Relaxed structures: P21/c Ag2SiS3(001) on P213 RuGe(100)

1 cell of Ag2SiS3(001) on 2 of RuGe(100), with [010] along [011]; the film is strained by +4.0% and +3.6% in the plane and −4.7% along its normal. The learned potential PET-MAD placed the film on the substrate, for up to three pairs of terminations. DFT then relaxed up to 6 Å on each side of the interface, with the rest of the substrate held and the rest of the film rigid, and the same atoms of each slab alone.

The interface (16 Ag, 40 Ge, 40 Ru, 24 S and 8 Si atoms), relaxed in r2SCAN+rVV10:
128
Lattice="4.8428 4.8428 0 -4.8428 4.8428 0 0 0 60.48" pbc="T T F"
Ge 0.853 3.149 7.824
Ge 0.853 7.992 7.824
Ru -3.267 5.581 7.924
Ru 1.576 5.581 7.924
Ge -0.852 5.588 8.55
Ge 3.991 5.588 8.55
Ru -1.673 3.103 8.808
Ru -1.673 7.946 8.808
Ru 0.627 4.194 10.128
Ru 0.627 9.036 10.128
Ge 1.654 1.68 10.214
Ge 1.654 6.523 10.214
Ge -1.631 4.062 11.076
Ge 3.212 4.062 11.076
Ru -0.614 1.804 11.236
Ru -0.613 6.646 11.236
Ru -3.036 5.476 12.467
Ru 1.807 5.476 12.467
Ge 0.792 3.213 12.651
Ge 0.792 8.056 12.651
Ge -0.792 0.792 13.489
Ge -0.792 5.635 13.489
Ru -1.8 3.042 13.66
Ru 3.042 3.042 13.66
Ru -4.222 4.222 14.902
Ru 0.621 4.222 14.902
Ge 1.629 1.629 15.073
Ge 1.63 6.472 15.073
Ge -1.629 4.051 15.91
Ge 3.213 4.051 15.91
Ru -0.621 1.8 16.081
Ru -0.621 6.643 16.081
Ru -3.042 5.464 17.323
Ru 1.8 5.464 17.323
Ge 0.792 3.213 17.494
Ge 0.792 8.056 17.494
Ge -0.792 0.792 18.331
Ge -0.792 5.635 18.331
Ru -1.8 3.042 18.503
Ru 3.042 3.042 18.503
Ru -4.222 4.222 19.744
Ru 0.621 4.222 19.744
Ge 1.629 1.629 19.915
Ge 1.63 6.472 19.915
Ge -1.629 4.051 20.753
Ge 3.213 4.051 20.753
Ru -0.621 1.8 20.924
Ru -0.621 6.643 20.924
Ru -3.042 5.464 22.166
Ru 1.8 5.464 22.166
Ge 0.792 3.213 22.337
Ge 0.792 8.056 22.337
Ge -0.792 0.792 23.174
Ge -0.792 5.635 23.174
Ru -1.8 3.042 23.345
Ru 3.042 3.042 23.345
Ru -4.222 4.222 24.587
Ru 0.621 4.222 24.587
Ge 1.629 1.629 24.758
Ge 1.63 6.472 24.758
Ge -1.628 4.066 25.61
Ge 3.213 4.062 25.607
Ru -0.622 1.802 25.753
Ru -0.624 6.641 25.758
Ru -3.044 5.478 26.994
Ru 1.797 5.473 26.991
Ge 0.762 3.226 27.173
Ge 0.782 8.052 27.158
Ru -1.814 3.074 28.106
Ru 3.024 3.067 28.101
Ge -0.8 5.643 28.086
Ge 4.031 5.646 28.066
Ru -4.14 4.194 29.388
Ru 0.715 4.213 29.417
Ge 1.598 1.659 29.642
Ge 1.578 6.539 29.741
Ge 3.203 4.186 30.35
Ge -1.61 4.148 30.396
Ru -0.82 1.754 30.488
Ru -0.862 6.637 30.545
Ag 1.418 3.173 32.007
Ag 1.184 8.241 31.979
S -0.087 1.087 32.635
S -1.028 6.118 32.876
S 1.895 4.386 34.219
Si 3.405 5.972 34.265
S 1.951 7.61 34.317
Si 0.437 6.018 34.38
Ag -2.867 6.03 34.888
S -0.262 1.058 35.995
S -0.65 5.906 36.164
Ag -0.307 3.446 37.09
Ag -0.414 8.385 37.09
S -2.756 3.223 38.08
S 2.08 3.717 38.169
Ag 0.821 5.898 38.647
S 0.246 1.047 39.625
Si -3.006 4.404 39.805
Si 1.856 2.512 39.867
S -1.396 5.87 40.041
Ag 2.875 5.863 41.021
S 1.616 8.041 41.502
S 1.61 3.693 41.592
Ag -0.837 3.47 42.583
Ag -0.734 8.217 42.584
S -0.519 0.977 43.57
S -1.013 5.827 43.659
Ag 1.658 2.243 44.139
S 1.674 7.657 45.118
Si 3.146 6.047 45.299
Si 0.192 6.071 45.355
S 1.662 4.459 45.535
Ag -3.165 5.021 46.521
S -0.494 1.446 46.996
S -0.989 6.298 47.081
Ag -0.666 3.804 48.073
Ag -0.773 8.744 48.073
S -3.088 3.576 49.067
S 1.726 3.981 49.165
Ag 0.57 6.213 49.428
S 0.035 1.298 50.774
Si -3.177 4.718 50.84
Si 1.611 2.799 50.906
S -1.589 6.213 50.944
Ag 2.293 6.11 51.821
S -3.204 3.548 52.587
Ag -0.82 3.812 52.707
S 1.568 3.886 52.704

The strained slab of P21/c Ag2SiS3(001) alone (16 Ag, 24 S and 8 Si atoms), relaxed in r2SCAN+rVV10:
48
Lattice="4.8428 4.8428 0 -4.8428 4.8428 0 0 0 33.6" pbc="T T F"
S -0.326 0.879 6.691
Ag -0.423 8.175 6.657
S -0.684 5.781 6.799
Ag -2.955 6.503 7.568
S 1.988 7.421 8.437
Si 0.479 5.839 8.55
Si 3.429 5.777 8.486
S 1.914 4.205 8.639
Ag -2.864 4.713 9.928
S -0.237 1.061 10.229
S -0.668 5.939 10.322
Ag -0.328 3.412 11.306
Ag -0.434 8.352 11.306
S -2.776 3.19 12.296
S 2.06 3.684 12.385
Ag 0.801 5.865 12.864
S 0.226 1.013 13.842
Si -3.026 4.371 14.021
Si 1.836 2.479 14.084
S -1.416 5.837 14.257
Ag 2.855 5.83 15.238
S 1.596 8.008 15.718
S 1.59 3.66 15.809
Ag -0.857 3.437 16.799
Ag -0.755 8.184 16.8
S -0.539 0.943 17.787
S -1.034 5.794 17.876
Ag 1.637 2.21 18.355
S 1.654 7.624 19.334
Si 3.125 6.013 19.515
Si 0.172 6.037 19.571
S 1.641 4.426 19.752
Ag -3.185 4.987 20.737
S -0.514 1.413 21.212
S -1.009 6.265 21.298
Ag -0.686 3.771 22.289
Ag -0.793 8.71 22.289
S -3.108 3.543 23.283
S 1.706 3.948 23.381
Ag 0.549 6.18 23.645
S 0.014 1.264 24.991
Si 1.591 2.766 25.122
Si -3.197 4.685 25.056
S -1.609 6.18 25.161
Ag 2.273 6.077 26.038
S -3.224 3.515 26.803
Ag -0.84 3.778 26.923
S 1.547 3.853 26.92

The interface (16 Ag, 40 Ge, 40 Ru, 24 S and 8 Si atoms), relaxed in r2SCAN+rVV10:
128
Lattice="4.8428 4.8428 0 -4.8428 4.8428 0 0 0 60.48" pbc="T T F"
Ge 0.853 3.149 7.795
Ge 0.853 7.992 7.795
Ru -3.267 5.581 7.894
Ru 1.576 5.581 7.894
Ge -0.852 5.588 8.52
Ge 3.991 5.588 8.52
Ru -1.673 3.103 8.779
Ru -1.673 7.946 8.779
Ru 0.627 4.194 10.099
Ru 0.627 9.036 10.099
Ge 1.654 1.68 10.185
Ge 1.654 6.523 10.185
Ge -1.631 4.062 11.047
Ge 3.212 4.062 11.047
Ru -0.614 1.804 11.207
Ru -0.613 6.646 11.207
Ru -3.036 5.476 12.438
Ru 1.807 5.476 12.438
Ge 0.792 3.213 12.622
Ge 0.792 8.056 12.622
Ge -0.792 0.792 13.459
Ge -0.792 5.635 13.459
Ru -1.8 3.042 13.63
Ru 3.042 3.042 13.63
Ru -4.222 4.222 14.872
Ru 0.621 4.222 14.872
Ge 1.629 1.629 15.043
Ge 1.63 6.472 15.043
Ge -1.629 4.051 15.881
Ge 3.213 4.051 15.881
Ru -0.621 1.8 16.052
Ru -0.621 6.643 16.052
Ru -3.042 5.464 17.294
Ru 1.8 5.464 17.294
Ge 0.792 3.213 17.465
Ge 0.792 8.056 17.465
Ge -0.792 0.792 18.302
Ge -0.792 5.635 18.302
Ru -1.8 3.042 18.473
Ru 3.042 3.042 18.473
Ru -4.222 4.222 19.715
Ru 0.621 4.222 19.715
Ge 1.629 1.629 19.886
Ge 1.63 6.472 19.886
Ge -1.629 4.051 20.723
Ge 3.213 4.051 20.723
Ru -0.621 1.8 20.894
Ru -0.621 6.643 20.894
Ru -3.042 5.464 22.136
Ru 1.8 5.464 22.136
Ge 0.792 3.213 22.307
Ge 0.792 8.056 22.307
Ge -0.792 0.792 23.145
Ge -0.792 5.635 23.145
Ru -1.8 3.042 23.316
Ru 3.042 3.042 23.316
Ru -4.222 4.222 24.558
Ru 0.621 4.222 24.558
Ge 1.629 1.629 24.729
Ge 1.63 6.472 24.729
Ge -1.629 4.061 25.578
Ge 3.215 4.065 25.58
Ru -0.624 1.797 25.728
Ru -0.621 6.645 25.725
Ru -3.046 5.474 26.962
Ru 1.801 5.476 26.964
Ge 0.783 3.207 27.128
Ge 0.762 8.07 27.144
Ge -0.812 5.647 28.038
Ge -0.799 0.799 28.057
Ru -1.818 3.067 28.068
Ru 3.03 3.071 28.08
Ru -4.126 4.211 29.391
Ru 0.703 4.197 29.355
Ge 1.593 6.503 29.61
Ge 1.578 1.697 29.719
Ge -1.635 4.191 30.315
Ge 3.233 4.143 30.37
Ru -0.863 1.792 30.506
Ru -0.824 6.595 30.468
Ag 1.152 3.425 31.942
Ag 1.475 7.96 31.972
S -0.097 5.95 32.651
S -1.096 1.272 32.822
S -3.001 4.391 34.159
Si -1.504 5.984 34.22
Si 0.38 1.18 34.29
S 1.892 2.78 34.269
Ag 1.922 5.945 35.44
S -0.428 5.906 36.035
S -0.597 1.072 36.146
Ag -0.684 3.45 37.101
Ag -0.577 8.389 37.101
S 1.765 3.228 38.091
S -3.071 3.721 38.18
Ag -1.812 5.902 38.659
S 3.606 5.894 39.637
Si 2.015 4.409 39.816
Si 1.995 7.359 39.879
S 0.405 5.874 40.052
Ag 0.977 1.024 41.033
S 2.236 3.203 41.513
S -2.601 3.697 41.604
Ag -0.154 3.475 42.594
Ag -0.256 8.221 42.595
S -0.472 0.981 43.582
S 0.022 5.832 43.671
Ag 2.194 7.09 44.15
S 2.178 2.819 45.13
Si 0.706 1.208 45.31
Si -1.183 6.075 45.366
S -2.653 4.463 45.547
Ag 2.174 5.025 46.532
S -0.497 1.45 47.007
S -0.002 6.303 47.093
Ag -0.325 3.808 48.084
Ag -0.218 8.748 48.084
S 2.122 3.588 49.094
S -2.733 3.981 49.158
Ag -1.582 6.201 49.442
S -1.033 1.388 50.81
Si -2.66 2.822 50.914
Si 2.224 4.744 50.86
S 0.589 6.168 50.939
Ag -3.288 6.183 51.851
S 2.246 3.596 52.62
S -2.666 3.92 52.708
Ag -0.212 8.536 52.721

The strained slab of P21/c Ag2SiS3(001) alone (16 Ag, 24 S and 8 Si atoms), relaxed in r2SCAN+rVV10:
48
Lattice="4.8428 4.8428 0 -4.8428 4.8428 0 0 0 33.6" pbc="T T F"
Ag -0.525 3.372 6.649
S -0.731 0.97 6.692
S -0.403 5.757 6.778
Ag 1.853 6.467 7.534
S 1.866 2.594 8.449
Si 0.358 1.005 8.49
Si -1.542 5.796 8.543
S -3.043 4.217 8.623
Ag 1.832 4.73 9.934
S -0.807 1.094 10.242
S -0.381 5.917 10.306
Ag -0.703 3.42 11.307
Ag -0.596 8.36 11.308
S 1.746 3.198 12.298
S -3.091 3.692 12.387
Ag -1.832 5.873 12.865
S 3.586 5.864 13.843
Si 1.996 4.379 14.023
Si 1.976 7.33 14.085
S 0.385 5.845 14.258
Ag 0.958 0.995 15.239
S 2.216 3.173 15.72
S -2.621 3.668 15.81
Ag -0.174 3.445 16.8
Ag -0.276 8.192 16.802
S -0.492 0.952 17.788
S 0.003 5.802 17.877
Ag 2.175 7.061 18.356
S 2.158 2.789 19.336
Si 0.687 1.179 19.517
Si -1.202 6.046 19.572
S -2.672 4.434 19.753
Ag 2.155 4.996 20.738
S -0.516 1.421 21.213
S -0.021 6.273 21.299
Ag -0.344 3.779 22.29
Ag -0.238 8.719 22.291
S 2.103 3.559 23.301
S -2.752 3.952 23.364
Ag -1.602 6.171 23.649
S -1.052 1.358 25.016
Si -2.679 2.792 25.12
Si 2.205 4.714 25.067
S 0.569 6.138 25.146
Ag -3.307 6.153 26.058
S 2.227 3.567 26.826
S -2.685 3.891 26.915
Ag -0.232 8.506 26.927
